Relaxed point defects in HfW2O8 (P213)

Each is one defect in a periodic cell, named by the atoms that it adds and removes. Nearby atoms may have rearranged, and its site needn't be the most stable one. Unless it was free, the lattice is the bulk crystal's, which may come from another functional.

Mn in place of one Hf atom (Hf7MnO64W16, charge +1, atomic moments summing to 2.1 μB), loosely relaxed in r2SCAN:
88
Lattice="9.1712 9.1712 0 9.1712 0 -9.1712 0 9.1712 -9.1712" pbc="T T T"
O 16.538 16.658 -18.01
O 12.048 13.251 -16.561
O 14.08 15.435 -16.649
Hf 16.003 16.053 -16.075
Mn 11.467 11.487 -16.025
O 10.956 9.701 -15.666
O 8.74 7.469 -15.494
O 13.245 10.963 -15.46
O 15.409 17.999 -15.541
W 10.053 8.422 -14.674
O 10.967 12.048 -14.258
O 15.569 15.499 -14.174
O 13.618 13.614 -13.897
O 9.084 9.5 -13.742
O 6.319 10.839 -13.405
O 15.43 10.866 -13.43
O 10.907 7.541 -13.325
W 14.609 14.606 -12.91
W 10.546 12.36 -12.537
O 8.812 12.003 -12.192
O 17.997 11.977 -12.104
O 10.871 14.073 -12.077
O 10.838 4.935 -12.023
O 13.341 15.566 -12.017
O 15.501 13.341 -11.948
O 6.803 6.805 -11.538
O 11.52 11.342 -11.517
Hf 16.049 11.441 -11.512
Hf 6.924 11.454 -11.485
Hf 11.441 15.988 -11.467
Hf 11.453 6.869 -11.439
O 7.548 9.523 -11.001
O 16.661 9.509 -10.979
O 2.869 8.74 -10.897
O 12.034 8.733 -10.905
O 14.18 10.995 -10.86
O 9.514 16.538 -10.858
O 9.524 7.342 -10.795
O 5.02 10.9 -10.823
W 7.809 7.807 -10.536
W 12.905 10.041 -9.978
W 3.661 10.068 -9.959
O 7.467 2.854 -9.602
O 7.434 12.026 -9.61
O 12.002 6.154 -9.54
O 11.973 15.413 -9.52
O 9.5 4.594 -9.253
O 9.401 13.875 -9.246
O 13.882 9.098 -8.933
O 7.337 7.554 -8.822
O 4.576 9.112 -8.84
O 11.917 10.991 -8.78
O 2.695 10.945 -8.626
W 8.414 3.671 -8.284
W 8.357 12.901 -8.299
W 12.365 5.804 -7.806
W 3.196 5.991 -7.789
O 4.935 6.322 -7.507
O 9.699 2.687 -7.378
O 7.536 5.022 -7.438
O 7.476 14.18 -7.351
O 9.56 11.92 -7.346
O 11.993 13.474 -7.316
O 6.815 11.519 -6.991
O 7.092 2.363 -6.935
Hf 6.86 6.912 -6.891
O 11.348 6.821 -6.828
O 2.236 7.088 -6.815
Hf 11.491 11.491 -6.848
O 10.993 9.56 -6.422
O 8.732 7.434 -6.313
O 6.144 8.809 -6.343
O 13.476 11.027 -6.35
W 5.994 1.386 -5.974
W 5.796 10.542 -5.974
W 10.045 8.354 -5.442
O 6.417 6.252 -5.026
O 11.03 11.987 -4.853
O 4.429 4.422 -4.74
O 9.101 9.397 -4.462
O 10.995 7.471 -4.163
W 5.419 5.416 -3.754
W 1.383 3.197 -3.169
O 4.148 6.416 -2.919
O 6.256 4.144 -2.751
O 6.788 6.783 -2.389
O 2.351 2.235 -2.05
W 7.793 7.789 -1.385

Mn in place of one Hf atom (Hf7MnO64W16, charge -3, atomic moments summing to 3.9 μB), relaxed in r2SCAN:
88
Lattice="9.1712 9.1712 0 9.1712 0 -9.1712 0 9.1712 -9.1712" pbc="T T T"
O 16.542 16.646 -18.01
O 14.104 15.576 -16.671
O 12.144 13.435 -16.629
Hf 16.03 16.08 -16.076
Mn 11.49 11.49 -16.028
O 8.743 7.378 -15.532
O 10.85 9.561 -15.527
O 15.415 17.993 -15.52
O 13.425 10.879 -15.362
W 9.971 8.36 -14.582
O 15.568 15.488 -14.17
O 10.888 12.154 -14.088
O 13.612 13.6 -13.877
O 8.939 9.31 -13.572
O 15.569 10.845 -13.397
O 6.329 10.858 -13.393
O 10.979 7.466 -13.331
W 14.613 14.601 -12.904
W 10.532 12.399 -12.392
O 8.801 11.99 -12.073
O 18.013 11.977 -12.086
O 10.857 4.952 -12.021
O 13.361 15.579 -12.008
O 15.522 13.351 -11.94
O 10.849 14.124 -11.95
O 6.816 6.809 -11.537
Hf 11.457 6.876 -11.467
Hf 16.082 11.442 -11.48
Hf 6.887 11.45 -11.48
O 11.564 11.359 -11.423
Hf 11.459 16.04 -11.443
O 2.824 8.752 -10.972
O 12.046 8.763 -11.003
O 16.649 9.51 -10.968
O 7.513 9.537 -10.912
O 5.028 10.984 -10.858
O 14.176 11.015 -10.911
O 9.544 7.421 -10.827
O 9.533 16.551 -10.842
W 7.821 7.814 -10.529
W 3.767 9.98 -9.98
W 12.894 10.058 -10.048
O 7.385 2.816 -9.599
O 11.982 6.273 -9.558
O 7.366 12.058 -9.6
O 11.994 15.418 -9.518
O 9.324 4.756 -9.386
O 9.34 13.912 -9.224
O 4.757 8.939 -9.016
O 13.874 9.087 -9.016
O 7.42 7.506 -8.806
O 2.814 10.864 -8.789
O 11.91 10.939 -8.793
W 8.359 3.754 -8.357
W 8.299 12.903 -8.288
W 3.217 5.932 -7.798
W 12.384 5.959 -7.822
O 9.554 2.803 -7.477
O 4.941 6.322 -7.484
O 7.475 5.019 -7.356
O 9.555 11.9 -7.417
O 12.083 13.378 -7.405
O 7.404 14.167 -7.331
O 6.9 2.401 -6.962
O 6.919 11.548 -6.994
Hf 6.869 6.88 -6.895
Hf 11.453 11.458 -6.886
O 2.211 6.914 -6.783
O 11.338 6.931 -6.797
O 6.266 8.785 -6.35
O 10.919 9.555 -6.438
O 8.745 7.356 -6.278
O 13.36 10.933 -6.252
W 5.923 1.376 -5.951
W 5.95 10.522 -5.95
W 10.055 8.296 -5.443
O 6.397 6.286 -5.013
O 10.928 12.09 -4.97
O 4.409 4.436 -4.704
O 9.108 9.323 -4.433
O 11.022 7.416 -4.179
W 5.43 5.433 -3.734
W 1.384 3.225 -3.242
O 4.175 6.425 -2.865
O 6.308 4.172 -2.769
O 6.789 6.782 -2.404
O 2.413 2.219 -2.273
W 7.801 7.785 -1.388

Mn in place of one Hf atom (Hf7MnO64W16, charge -2, atomic moments summing to 4.8 μB), loosely relaxed in r2SCAN:
88
Lattice="9.1712 9.1712 0 9.1712 0 -9.1712 0 9.1712 -9.1712" pbc="T T T"
O 16.542 16.663 -18.008
O 14.122 15.57 -16.666
O 12.139 13.446 -16.616
Hf 16.036 16.078 -16.06
Mn 11.495 11.494 -16.022
O 8.744 7.387 -15.539
O 10.863 9.56 -15.517
O 15.416 18.003 -15.535
O 13.442 10.892 -15.364
W 9.977 8.362 -14.579
O 15.577 15.514 -14.155
O 10.892 12.144 -14.072
O 13.629 13.621 -13.893
O 8.94 9.313 -13.576
O 15.572 10.841 -13.389
O 6.318 10.856 -13.399
O 10.979 7.466 -13.321
W 14.615 14.612 -12.903
W 10.522 12.392 -12.381
O 8.784 11.988 -12.071
O 18.003 11.979 -12.099
O 10.854 4.944 -12.017
O 13.361 15.572 -12.001
O 15.518 13.361 -11.941
O 10.847 14.118 -11.94
O 6.819 6.818 -11.531
Hf 11.451 6.868 -11.463
Hf 6.877 11.45 -11.475
Hf 16.077 11.456 -11.477
O 11.547 11.35 -11.406
Hf 11.455 16.033 -11.439
O 2.802 8.743 -10.962
O 12.065 8.752 -10.999
O 16.664 9.509 -10.969
O 7.518 9.542 -10.918
O 5.021 10.975 -10.87
O 14.171 11.024 -10.917
O 9.508 16.54 -10.854
O 9.544 7.429 -10.823
W 7.823 7.822 -10.524
W 12.9 10.053 -10.051
W 3.757 9.976 -9.981
O 7.392 2.811 -9.601
O 11.995 6.268 -9.559
O 7.336 12.057 -9.587
O 11.979 15.419 -9.511
O 9.332 4.76 -9.388
O 9.302 13.896 -9.261
O 4.753 8.935 -9.026
O 13.904 9.093 -9.035
O 7.424 7.517 -8.805
O 2.817 10.863 -8.783
O 11.91 10.91 -8.783
W 8.366 3.762 -8.361
W 8.288 12.898 -8.293
W 3.222 5.928 -7.796
W 12.395 5.964 -7.82
O 9.551 2.814 -7.468
O 4.945 6.321 -7.489
O 7.471 5.023 -7.362
O 9.557 11.912 -7.433
O 12.085 13.37 -7.414
O 7.425 14.174 -7.328
O 6.891 2.399 -6.959
O 6.938 11.553 -6.982
Hf 6.868 6.881 -6.896
Hf 11.454 11.458 -6.887
O 2.217 6.9 -6.772
O 11.357 6.949 -6.801
O 6.27 8.789 -6.358
O 10.911 9.565 -6.418
O 8.754 7.35 -6.289
O 13.366 10.929 -6.258
W 5.922 1.376 -5.951
W 5.961 10.524 -5.945
W 10.053 8.289 -5.441
O 6.401 6.302 -5
O 10.931 12.091 -4.974
O 4.43 4.424 -4.755
O 9.092 9.295 -4.427
O 11.018 7.409 -4.176
W 5.42 5.418 -3.758
W 1.376 3.222 -3.245
O 4.172 6.395 -2.879
O 6.298 4.174 -2.775
O 6.786 6.792 -2.385
O 2.399 2.213 -2.275
W 7.794 7.794 -1.38

Mn in place of one Hf atom (Hf7MnO64W16, charge +2, atomic moments summing to 1.2 μB), loosely relaxed in r2SCAN:
88
Lattice="9.1712 9.1712 0 9.1712 0 -9.1712 0 9.1712 -9.1712" pbc="T T T"
O 16.56 16.655 -17.986
O 14.043 15.433 -16.625
O 12.037 13.231 -16.533
Hf 15.943 16.033 -16.082
Mn 11.446 11.519 -16.02
O 10.915 9.742 -15.599
O 15.454 18.007 -15.573
O 8.737 7.336 -15.399
O 13.227 10.969 -15.435
W 10.137 8.228 -14.757
O 11.009 12.087 -14.274
O 15.546 15.498 -14.176
O 9.274 9.619 -14.008
O 13.608 13.608 -13.89
O 6.364 10.843 -13.441
O 15.437 10.86 -13.425
O 10.803 7.453 -13.296
W 14.604 14.593 -12.903
W 10.568 12.352 -12.55
O 8.833 11.986 -12.226
O 17.998 11.984 -12.12
O 10.87 14.063 -12.068
O 10.825 4.927 -12.016
O 13.334 15.544 -12
O 15.5 13.33 -11.946
O 6.798 6.8 -11.536
O 11.528 11.332 -11.527
Hf 16.04 11.432 -11.493
Hf 6.965 11.456 -11.52
Hf 11.428 15.959 -11.499
Hf 11.451 6.85 -11.36
O 7.582 9.511 -11.073
O 2.923 8.74 -10.97
O 16.663 9.496 -10.97
O 11.999 8.728 -10.899
O 5.03 10.812 -10.879
O 14.174 10.973 -10.851
O 9.512 7.314 -10.757
O 9.529 16.546 -10.849
W 7.798 7.808 -10.536
W 3.577 10.143 -10.086
W 12.888 10.035 -9.973
O 7.497 2.849 -9.608
O 7.441 11.996 -9.629
O 11.999 6.132 -9.51
O 11.974 15.433 -9.515
O 9.552 4.565 -9.261
O 9.376 13.872 -9.245
O 13.845 9.074 -8.928
O 7.277 7.612 -8.827
O 11.917 11.008 -8.777
O 4.346 9.264 -8.721
O 2.697 10.925 -8.593
W 8.447 3.676 -8.292
W 8.337 12.886 -8.302
W 12.335 5.791 -7.773
W 3.198 6.023 -7.798
O 7.568 5.053 -7.47
O 4.927 6.33 -7.537
O 7.434 14.171 -7.378
O 9.699 2.688 -7.329
O 9.562 11.94 -7.337
O 11.977 13.526 -7.31
O 7.078 2.393 -6.966
O 6.805 11.515 -6.99
Hf 6.879 6.917 -6.89
Hf 11.494 11.497 -6.851
O 11.321 6.819 -6.814
O 2.257 7.197 -6.821
O 10.997 9.576 -6.416
O 13.478 11.034 -6.356
O 8.727 7.473 -6.316
O 6.125 8.808 -6.345
W 6.007 1.396 -6.007
W 5.786 10.544 -5.967
W 10.039 8.38 -5.435
O 6.393 6.256 -5.03
O 11.035 11.991 -4.831
O 4.405 4.437 -4.739
O 9.113 9.422 -4.442
O 10.986 7.466 -4.171
W 5.404 5.419 -3.751
W 1.373 3.2 -3.159
O 4.121 6.418 -2.915
O 6.234 4.127 -2.76
O 6.79 6.771 -2.369
O 2.338 2.246 -1.987
W 7.799 7.78 -1.371

Mn in place of one Hf atom (Hf15MnO128W32, charge -1, atomic moments summing to 3.9 μB), loosely relaxed in r2SCAN:
176
Lattice="9.1712 -9.1712 -9.1712 9.1712 9.1712 -9.1712 9.1712 -9.1712 9.1712" pbc="T T T"
Hf 16.086 -2.267 -16.058
O 17.962 -1.674 -15.536
O 15.615 -2.849 -14.169
O 15.516 1.658 -13.396
W 14.615 -3.737 -12.933
W 19.694 -5.94 -12.401
O 19.978 -4.197 -12.053
O 15.496 -5.005 -11.981
O 13.345 -2.793 -12.03
O 15.965 -2.373 -11.541
Hf 20.612 -2.284 -11.505
O 20.709 -6.906 -11.367
Hf 11.463 -2.344 -11.404
O 11.55 2.193 -11.383
O 16.686 0.346 -10.953
O 23.349 -7.356 -10.871
O 14.178 -7.339 -10.876
O 12.045 -0.456 -10.934
O 14.189 1.772 -10.909
O 18.691 -1.787 -10.844
W 16.972 -1.374 -10.534
W 12.906 -8.333 -9.989
W 12.943 0.824 -9.999
O 16.54 -6.322 -9.604
O 21.154 -2.924 -9.568
O 11.989 -3.017 -9.496
O 11.983 6.243 -9.537
O 9.442 -4.502 -9.269
O 18.493 -4.466 -9.301
O 9.34 4.702 -9.332
O 13.939 -0.152 -8.995
O 11.948 -7.444 -8.793
O 16.541 -1.678 -8.82
O 21.092 -7.469 -8.745
O 11.992 1.745 -8.749
W 8.426 -5.48 -8.284
W 17.483 -5.449 -8.318
W 8.337 3.725 -8.338
W 12.356 -3.374 -7.767
W 21.562 -3.231 -7.848
O 14.073 -2.922 -7.453
O 9.592 2.731 -7.468
O 9.615 -6.454 -7.365
O 18.731 -6.426 -7.423
O 12.045 -5.092 -7.364
O 21.234 -4.948 -7.432
O 16.615 -4.167 -7.361
O 12.051 4.252 -7.371
O 7.495 5.009 -7.353
O 7.528 -4.184 -7.341
O 16.062 -6.773 -6.997
O 6.954 2.364 -6.953
Hf 16.026 -11.416 -6.887
Mn 11.485 -6.869 -6.863
Hf 20.634 -6.873 -6.859
Hf 15.992 -2.295 -6.9
Hf 11.486 2.302 -6.867
O 20.587 -11.393 -6.764
O 11.41 -11.332 -6.822
O 11.354 -2.341 -6.785
O 10.995 -8.645 -6.455
O 15.39 -9.516 -6.375
O 24.589 -9.529 -6.362
O 20.071 -8.761 -6.351
O 15.405 -0.365 -6.353
O 10.939 0.381 -6.421
O 17.924 -10.983 -6.286
O 13.363 -7.381 -6.262
O 22.562 -7.397 -6.255
O 8.75 -1.792 -6.318
O 17.905 -1.816 -6.349
O 13.409 1.789 -6.237
W 15.061 -7.781 -5.978
W 24.282 -7.81 -5.947
W 15.126 1.36 -5.93
W 10.068 -9.872 -5.49
W 19.163 -0.853 -5.459
W 19.188 -10.028 -5.388
W 10.028 -0.847 -5.437
O 15.567 -12.041 -5.006
O 6.391 -2.872 -5.009
O 15.569 -2.852 -4.997
O 20.125 -6.251 -4.937
O 10.943 -6.247 -4.904
O 10.931 2.879 -4.943
O 13.604 -4.72 -4.731
O 22.761 -4.739 -4.736
O 13.625 4.405 -4.735
O 9.071 -8.872 -4.515
O 18.166 0.134 -4.47
O 9.049 0.171 -4.459
O 18.195 -9.042 -4.391
O 15.504 -7.473 -4.252
O 10.994 -10.779 -4.199
O 10.987 -1.722 -4.165
O 6.345 1.635 -4.237
O 15.525 1.656 -4.211
O 20.15 -10.915 -4.127
W 14.604 -12.93 -3.747
W 5.418 -3.75 -3.749
W 14.602 -3.739 -3.737
W 10.555 -5.96 -3.218
W 19.722 -5.96 -3.212
O 13.331 -11.954 -2.89
O 8.817 -6.368 -2.904
O 17.997 -6.363 -2.916
O 4.169 -2.765 -2.871
O 8.813 2.812 -2.923
O 15.49 -14.174 -2.756
O 20.009 -13.412 -2.818
O 6.299 -5.012 -2.779
O 15.494 -5.004 -2.786
O 10.872 -4.226 -2.8
O 20.032 -4.247 -2.804
O 13.347 -2.771 -2.844
O 15.965 -11.537 -2.376
O 6.801 -2.38 -2.364
O 15.956 -2.389 -2.369
Hf 16.076 -16.062 -2.268
Hf 6.921 -6.889 -2.314
Hf 16.065 -6.9 -2.341
Hf 11.451 -2.325 -2.276
Hf 20.62 -2.284 -2.291
O 2.376 2.203 -2.269
Hf 6.86 2.264 -2.309
O 11.572 -6.983 -2.225
O 12.031 -9.595 -1.816
O 16.684 -8.82 -1.782
O 2.818 -0.424 -1.796
O 12.026 -0.404 -1.823
O 7.511 0.346 -1.79
O 16.666 0.334 -1.799
O 14.187 -7.355 -1.735
O 9.526 -1.775 -1.678
O 18.681 -1.809 -1.686
O 18.699 -10.974 -1.649
W 16.978 -10.541 -1.37
W 7.808 -1.371 -1.366
W 16.968 -1.381 -1.377
W 12.904 -8.309 -0.867
W 12.906 0.838 -0.837
O 16.636 -15.539 -0.403
O 7.338 -6.307 -0.408
O 16.53 -6.313 -0.426
O 11.995 -2.884 -0.331
O 9.284 -4.408 -0.169
O 13.889 -9.296 0.137
O 4.732 -0.173 0.159
O 13.889 -0.164 0.154
O 16.559 -10.844 0.346
O 16.562 -1.676 0.345
O 11.938 -7.425 0.395
O 7.412 -1.66 0.361
W 8.314 -5.408 0.838
W 3.216 -3.208 1.359
W 12.421 -3.21 1.383
O 14.123 -12.023 1.632
O 9.594 -6.363 1.71
O 4.945 -2.832 1.66
O 14.144 -2.808 1.686
O 12.116 -4.937 1.764
O 7.43 -4.156 1.808
O 16.111 -15.968 2.228
O 6.971 -6.807 2.246
Hf 16.05 -11.498 2.266
O 11.397 -11.386 2.33
Hf 11.476 -6.864 2.288
O 15.433 -9.545 2.794
O 10.875 -8.752 2.751
O 13.396 -7.425 2.898
W 15.119 -7.83 3.207
O 10.945 -6.245 4.202
O 13.629 -4.709 4.393
O 10.953 -10.916 4.978
W 10.531 -5.958 5.925
O 8.812 -6.378 6.228

Mn in place of one Hf atom (Hf15MnO128W32, atomic moments summing to 2.9 μB), loosely relaxed in r2SCAN:
176
Lattice="9.1712 -9.1712 -9.1712 9.1712 9.1712 -9.1712 9.1712 -9.1712 9.1712" pbc="T T T"
Hf 16.064 -2.281 -16.058
O 17.945 -1.68 -15.519
O 15.596 -2.874 -14.174
O 15.519 1.661 -13.414
W 14.597 -3.751 -12.926
O 19.968 -4.213 -12.04
O 13.333 -2.791 -12.038
O 15.452 -5.025 -11.949
O 15.955 -2.38 -11.541
Hf 20.601 -2.291 -11.501
O 20.683 -6.93 -11.382
Hf 11.457 -2.33 -11.406
O 11.545 2.223 -11.384
O 11.524 -6.954 -11.335
O 16.693 0.346 -10.977
O 23.344 -7.366 -10.867
O 12.044 -0.442 -10.939
O 14.212 1.787 -10.918
O 14.137 -7.369 -10.781
O 18.679 -1.799 -10.849
W 16.964 -1.375 -10.541
W 12.955 0.839 -10.011
W 12.83 -8.271 -9.885
O 16.537 -6.331 -9.591
O 21.142 -2.906 -9.561
O 11.989 -3.019 -9.496
O 11.973 6.238 -9.529
O 18.496 -4.464 -9.312
O 9.504 -4.561 -9.242
O 13.95 -0.142 -9.014
O 13.783 -9.243 -8.838
O 21.077 -7.481 -8.753
O 16.542 -1.676 -8.823
O 12.01 1.754 -8.752
O 11.831 -7.335 -8.661
W 8.458 -5.514 -8.271
W 17.492 -5.443 -8.322
W 12.354 -3.378 -7.768
W 21.562 -3.228 -7.845
W 12.37 5.963 -7.801
O 14.072 -2.927 -7.459
O 9.59 2.733 -7.484
O 18.725 -6.423 -7.414
O 21.222 -4.944 -7.441
O 7.563 -4.205 -7.368
O 16.619 -4.171 -7.36
O 12.038 4.256 -7.357
O 7.478 5.001 -7.367
O 9.682 -6.513 -7.336
O 12.028 -5.098 -7.348
O 7.006 -6.815 -6.953
O 15.998 -6.788 -6.985
Hf 16.011 -11.406 -6.883
Mn 11.458 -6.884 -6.883
Hf 20.64 -6.87 -6.861
Hf 15.996 -2.288 -6.902
O 6.956 2.347 -6.926
Hf 11.481 2.3 -6.869
O 20.562 -11.39 -6.791
O 11.384 -11.332 -6.817
O 11.36 -2.337 -6.79
O 11.004 -8.659 -6.507
O 15.321 -9.496 -6.352
O 24.579 -9.529 -6.368
O 15.412 -0.354 -6.359
O 10.931 0.385 -6.421
O 17.899 -10.937 -6.296
O 20.092 -8.752 -6.332
O 22.595 -7.359 -6.3
O 13.242 -7.347 -6.313
O 8.751 -1.803 -6.329
O 17.907 -1.821 -6.332
O 13.407 1.79 -6.234
W 14.961 -7.768 -5.988
W 24.302 -7.802 -5.968
W 15.127 1.37 -5.936
W 10.07 -9.884 -5.508
W 19.165 -0.843 -5.455
W 19.181 -10.011 -5.385
W 10.019 -0.847 -5.442
O 10.996 -6.313 -5.098
O 15.552 -12.042 -5.009
O 6.397 -2.896 -5.023
O 15.563 -2.848 -5
O 20.132 -6.236 -4.934
O 10.9 2.879 -4.942
O 13.608 -4.732 -4.737
O 22.744 -4.727 -4.725
O 13.613 4.406 -4.728
O 9.099 -8.842 -4.551
O 9.029 0.161 -4.466
O 18.162 0.151 -4.478
O 18.203 -9.018 -4.384
O 15.416 -7.461 -4.271
O 10.975 -10.782 -4.203
O 10.98 -1.72 -4.169
O 6.299 1.623 -4.211
O 15.537 1.671 -4.213
O 20.134 -10.916 -4.13
W 14.592 -12.928 -3.743
W 5.415 -3.744 -3.749
W 14.601 -3.743 -3.744
W 10.573 -5.989 -3.378
W 19.714 -5.936 -3.215
W 10.492 3.22 -3.227
O 8.845 -6.353 -3.022
O 13.319 -11.95 -2.89
O 17.989 -6.358 -2.931
O 10.884 -4.272 -2.923
O 4.17 -2.745 -2.868
O 8.775 2.801 -2.91
O 20.006 -13.414 -2.826
O 6.303 -5.012 -2.793
O 15.497 -5.003 -2.788
O 20.017 -4.213 -2.805
O 13.341 -2.786 -2.848
O 15.476 -14.175 -2.748
O 15.958 -11.543 -2.381
O 6.8 -2.389 -2.376
O 15.964 -2.377 -2.369
Hf 16.063 -16.061 -2.278
O 11.548 -6.988 -2.338
Hf 6.936 -6.886 -2.329
Hf 16.055 -6.903 -2.348
Hf 2.283 -2.278 -2.281
Hf 11.441 -2.347 -2.288
Hf 6.839 2.256 -2.29
O 12.019 -9.594 -1.805
O 16.666 -8.824 -1.802
O 12.015 -0.436 -1.825
O 7.494 0.334 -1.799
O 16.662 0.345 -1.781
O 18.687 -10.98 -1.651
O 14.172 -7.361 -1.726
O 9.52 -1.801 -1.677
O 18.688 -1.781 -1.681
O 2.822 -0.395 -1.683
W 16.967 -10.542 -1.378
W 7.801 -1.381 -1.373
W 16.97 -1.373 -1.37
W 12.902 -8.322 -0.85
W 12.889 0.824 -0.846
O 16.661 -15.524 -0.395
O 7.405 -6.298 -0.441
O 16.518 -6.334 -0.434
O 11.983 -2.927 -0.351
O 18.485 -4.475 -0.18
O 9.315 -4.378 -0.136
O 13.871 -0.175 0.147
O 13.881 -9.308 0.158
O 16.544 -10.846 0.338
O 16.564 -1.678 0.35
O 7.367 -1.65 0.348
O 11.922 -7.411 0.382
W 17.496 -5.456 0.823
W 8.327 -5.385 0.841
W 12.404 -3.214 1.373
O 14.129 -12.04 1.63
O 9.591 -6.331 1.747
O 4.925 -2.821 1.667
O 14.127 -2.801 1.678
O 12.109 -4.934 1.788
O 7.419 -4.132 1.795
O 6.955 -6.794 2.226
Hf 16.053 -11.503 2.259
Hf 11.473 -6.861 2.297
O 11.41 -11.389 2.352
O 10.861 -8.753 2.732
O 15.435 -9.566 2.802
O 13.399 -7.443 2.879
W 15.114 -7.85 3.222
O 10.985 -6.303 4.252
O 13.608 -4.727 4.41
O 10.974 -10.859 5.003
W 10.54 -5.969 5.959
O 8.813 -6.368 6.234
